Relaxed structures: I41/a CaMoO4(001) on R-3m Bi2Te3(0001)

3 cells of CaMoO4(001) on 5 of Bi2Te3(0001), with [110] along [10-10]; the film is strained by +3.3% and −0.6% in the plane and −0.9% along its normal. The learned potential PET-MAD placed the film on the substrate, for up to three pairs of terminations. DFT then relaxed up to 6 Å on each side of the interface, with the rest of the substrate held and the rest of the film rigid, and the same atoms of each slab alone.

The interface (30 Bi, 21 Ca, 21 Mo, 84 O and 45 Te atoms), relaxed in r2SCAN+rVV10:
201
Lattice="0 7.6092 0 -10.983 -3.8046 0 0 0 64" pbc="T T F"
Te -10.976 -3.8 7.065
Te -8.779 0.005 7.065
Te -4.386 0.005 7.065
Te -6.583 3.81 7.065
Te -2.189 3.81 7.065
Bi -8.78 -2.531 8.772
Bi -10.976 1.273 8.772
Bi -6.583 1.273 8.772
Bi -2.19 1.273 8.772
Bi -4.386 5.078 8.772
Te -10.979 -1.264 10.836
Te -6.586 -1.264 10.836
Te -8.783 2.54 10.836
Te -4.39 2.54 10.836
Te -2.193 6.345 10.836
Bi -8.786 0 12.872
Bi -4.393 0 12.872
Bi 0 0 12.872
Bi -6.59 3.805 12.872
Bi -2.197 3.805 12.872
Te -8.786 -2.536 14.591
Te -6.59 1.268 14.591
Te -2.197 1.268 14.591
Te -4.393 5.073 14.591
Te 0 5.073 14.591
Te -6.59 -1.268 17.604
Te -8.786 2.536 17.604
Te -4.393 2.536 17.604
Te 0 2.536 17.604
Te -2.197 6.341 17.604
Bi -8.786 0 19.323
Bi -4.393 0 19.323
Bi 0 0 19.323
Bi -6.59 3.805 19.323
Bi -2.197 3.805 19.323
Te -8.786 -2.536 21.361
Te -6.59 1.268 21.361
Te -2.197 1.268 21.361
Te -4.393 5.073 21.361
Te 0 5.073 21.361
Bi -6.59 -1.268 23.399
Bi -8.786 2.536 23.399
Bi -4.393 2.536 23.399
Bi 0 2.536 23.399
Bi -2.197 6.341 23.399
Te -8.786 0 25.119
Te -4.393 0 25.119
Te 0 0 25.119
Te -6.59 3.805 25.119
Te -2.197 3.805 25.119
Te -8.786 -2.536 28.131
Te -6.59 1.268 28.131
Te -2.197 1.268 28.131
Te -4.393 5.073 28.131
Te 0 5.073 28.131
Bi -6.59 -1.268 29.85
Bi -8.786 2.536 29.85
Bi -4.393 2.536 29.85
Bi 0 2.536 29.85
Bi -2.197 6.341 29.85
Te -8.751 -0.03 31.916
Te -4.433 0 31.875
Te -10.943 3.795 31.885
Te -6.622 3.778 31.911
Te -2.196 3.829 31.86
Bi -2.196 1.252 33.86
Bi -4.385 5.034 33.894
Bi -0.006 5.031 33.911
Bi -8.802 -2.576 33.999
Bi -6.57 1.23 33.99
Te -2.196 6.342 35.508
Te -4.306 2.53 35.62
Te -0.085 2.502 35.628
Te -6.564 -1.307 35.681
Te -8.809 2.487 35.683
O -9.24 -2.676 38.264
O -2.402 0.128 38.325
O -9.69 0.179 38.295
O -5.641 1.023 38.296
O -6.097 3.877 38.261
O -1.949 4.896 38.315
Mo -9.485 -1.266 39.262
Ca -5.849 -1.31 39.277
Ca -9.487 2.51 39.276
Mo -5.85 2.468 39.262
Ca -2.177 2.502 39.283
Mo -2.176 6.312 39.316
O -0.049 2.204 40.144
O -4.304 2.803 40.144
O -7.954 -0.984 40.181
O -7.382 2.183 40.179
O -3.728 5.995 40.189
O -0.623 6.62 40.191
O -5.461 0.316 41.047
O -9.874 0.883 41.046
O -2.55 0.878 41.047
O -9.12 4.123 41.041
O -1.803 4.127 41.045
O -6.215 4.685 41.04
Ca -7.668 0.599 41.984
Mo -4.007 0.595 42.032
Ca -0.338 0.612 41.978
Mo -7.667 4.404 42.027
Ca -4.014 4.392 41.977
Mo -0.345 4.408 42.03
O -7.977 -1.731 42.977
O -3.7 -0.879 42.981
O -4.316 2.075 42.972
O -7.359 2.928 42.975
O -0.037 2.927 42.97
O -0.652 5.88 42.981
O -6.159 0.183 43.816
O -9.178 1.014 43.814
O -1.856 1.014 43.814
O -9.82 3.988 43.816
O -2.498 3.988 43.816
O -5.517 4.819 43.814
Ca -9.499 -1.305 44.803
Mo -5.839 -1.305 44.756
Mo -9.5 2.5 44.756
Ca -5.838 2.5 44.803
Mo -2.178 2.5 44.756
Ca -2.177 6.304 44.803
O -7.254 -1.664 45.762
O -4.42 -0.951 45.76
O -10.915 2.14 45.762
O -3.593 2.14 45.762
O -8.081 2.853 45.76
O -0.759 2.853 45.76
O -9.912 -2.852 46.634
O -9.083 0.24 46.633
O -1.761 0.24 46.633
O -6.251 0.953 46.634
O -5.422 4.044 46.633
O -2.59 4.757 46.634
Mo -7.668 0.599 47.639
Ca -4.006 0.597 47.591
Mo -0.346 0.599 47.639
Ca -7.667 4.402 47.591
Mo -4.007 4.404 47.639
Ca -0.345 4.402 47.591
O -7.349 -0.888 48.578
O -7.988 2.085 48.581
O -0.666 2.085 48.581
O -3.688 2.917 48.578
O -4.327 5.89 48.581
O -0.027 6.721 48.578
O -9.178 -2.79 49.417
O -9.82 0.183 49.418
O -2.498 0.183 49.418
O -5.517 1.014 49.417
O -6.159 3.988 49.418
O -1.856 4.819 49.417
Mo -9.5 -1.305 50.358
Ca -5.838 -1.305 50.406
Ca -9.499 2.5 50.406
Mo -5.839 2.5 50.358
Ca -2.177 2.5 50.406
Mo -2.178 6.304 50.358
O -10.915 -1.664 51.364
O -8.081 -0.951 51.362
O -7.254 2.14 51.364
O -4.42 2.853 51.362
O -3.593 5.945 51.364
O -0.759 6.658 51.362
O -5.429 0.264 52.257
O -9.908 0.928 52.257
O -2.586 0.928 52.257
O -9.09 4.069 52.257
O -1.768 4.069 52.257
O -6.247 4.733 52.257
Ca -7.671 0.597 53.227
Ca -0.349 0.597 53.227
Ca -4.01 4.401 53.227
Mo -4.008 0.598 53.257
Mo -7.669 4.403 53.257
Mo -0.347 4.403 53.257
O -7.961 -1.683 54.157
O -3.724 -0.927 54.155
O -4.3 2.122 54.157
O -7.386 2.878 54.155
O -0.064 2.878 54.155
O -0.639 5.926 54.157
O -6.102 0.269 55.074
O -9.249 0.925 55.072
O -1.927 0.925 55.072
O -9.763 4.074 55.074
O -2.441 4.074 55.074
O -5.588 4.73 55.072
Ca -9.507 -1.307 55.903
Mo -5.848 -1.306 55.947
Mo -9.509 2.499 55.947
Ca -5.846 2.497 55.903
Mo -2.187 2.499 55.947
Ca -2.185 6.302 55.903
O -7.28 -1.484 56.932
O -4.416 -1.125 56.931
O -10.941 2.321 56.932
O -3.619 2.321 56.932
O -8.077 2.679 56.931
O -0.755 2.679 56.931

The strained slab of I41/a CaMoO4(001) alone (21 Ca, 21 Mo and 84 O atoms), relaxed in r2SCAN+rVV10:
126
Lattice="0 7.6092 0 -10.983 -3.8046 0 0 0 32" pbc="T T F"
O -9.275 -2.743 6.673
O -9.722 0.122 6.673
O -2.4 0.122 6.673
O -5.614 1.061 6.673
O -6.061 3.926 6.673
O -1.953 4.866 6.673
Mo -9.498 -1.311 7.646
Mo -5.837 2.494 7.646
Mo -2.176 6.298 7.646
Ca -5.838 -1.311 7.711
Ca -9.498 2.494 7.711
Ca -2.177 2.494 7.711
O -7.963 -1.001 8.556
O -7.373 2.184 8.556
O -0.051 2.184 8.556
O -4.302 2.803 8.556
O -3.712 5.989 8.556
O -0.641 6.608 8.556
O -5.461 0.301 9.456
O -9.874 0.882 9.455
O -2.552 0.882 9.455
O -9.122 4.105 9.456
O -1.8 4.105 9.456
O -6.213 4.687 9.455
Ca -7.668 0.592 10.382
Mo -4.007 0.592 10.438
Ca -0.346 0.592 10.382
Mo -7.668 4.397 10.438
Ca -4.007 4.396 10.382
Mo -0.346 4.397 10.438
O -7.981 -1.735 11.381
O -3.694 -0.885 11.38
O -4.319 2.069 11.381
O -7.355 2.919 11.381
O -0.033 2.919 11.38
O -0.659 5.874 11.381
O -6.159 0.177 12.228
O -9.178 1.008 12.226
O -1.856 1.008 12.226
O -9.819 3.981 12.228
O -2.498 3.981 12.228
O -5.517 4.812 12.226
Ca -9.498 -1.311 13.215
Mo -5.838 -1.311 13.168
Mo -9.499 2.494 13.168
Ca -5.838 2.494 13.215
Mo -2.177 2.494 13.168
Ca -2.177 6.298 13.215
O -7.254 -1.671 14.174
O -4.42 -0.958 14.172
O -10.915 2.134 14.174
O -3.593 2.134 14.174
O -8.081 2.847 14.172
O -0.759 2.847 14.172
O -9.912 -2.858 15.046
O -9.083 0.233 15.045
O -1.761 0.233 15.045
O -6.251 0.946 15.046
O -5.422 4.038 15.045
O -2.59 4.751 15.046
Ca -4.006 0.591 16.003
Ca -7.667 4.395 16.003
Ca -0.345 4.395 16.003
Mo -7.668 0.593 16.051
Mo -0.346 0.593 16.051
Mo -4.007 4.397 16.051
O -7.348 -0.894 16.99
O -7.988 2.079 16.994
O -0.666 2.079 16.994
O -3.688 2.91 16.99
O -4.327 5.883 16.994
O -0.027 6.715 16.99
O -9.178 -2.797 17.829
O -9.819 0.177 17.831
O -2.498 0.177 17.831
O -5.517 1.008 17.829
O -6.159 3.981 17.831
O -1.856 4.812 17.829
Mo -9.499 -1.311 18.77
Ca -5.838 -1.311 18.818
Ca -9.498 2.494 18.818
Mo -5.838 2.494 18.77
Ca -2.177 2.493 18.818
Mo -2.177 6.298 18.77
O -10.915 -1.671 19.776
O -8.081 -0.958 19.774
O -7.254 2.134 19.776
O -4.42 2.847 19.774
O -3.593 5.939 19.776
O -0.759 6.652 19.774
O -5.428 0.258 20.669
O -9.907 0.922 20.669
O -2.585 0.922 20.669
O -9.089 4.063 20.669
O -1.767 4.063 20.669
O -6.246 4.726 20.669
Ca -7.671 0.59 21.639
Ca -0.349 0.59 21.639
Ca -4.01 4.395 21.639
Mo -4.007 0.592 21.669
Mo -7.668 4.397 21.669
Mo -0.346 4.397 21.669
O -7.96 -1.689 22.569
O -3.724 -0.933 22.567
O -4.299 2.116 22.569
O -7.385 2.871 22.567
O -0.063 2.871 22.567
O -0.638 5.92 22.569
O -6.102 0.263 23.486
O -9.249 0.919 23.485
O -1.927 0.919 23.485
O -9.763 4.067 23.486
O -2.441 4.067 23.486
O -5.588 4.723 23.485
Ca -9.507 -1.314 24.315
Ca -5.846 2.491 24.315
Ca -2.185 6.296 24.315
Mo -5.848 -1.312 24.359
Mo -9.509 2.492 24.359
Mo -2.187 2.492 24.359
O -7.28 -1.49 25.344
O -4.415 -1.132 25.343
O -10.941 2.315 25.344
O -3.619 2.315 25.344
O -8.076 2.673 25.343
O -0.754 2.673 25.343
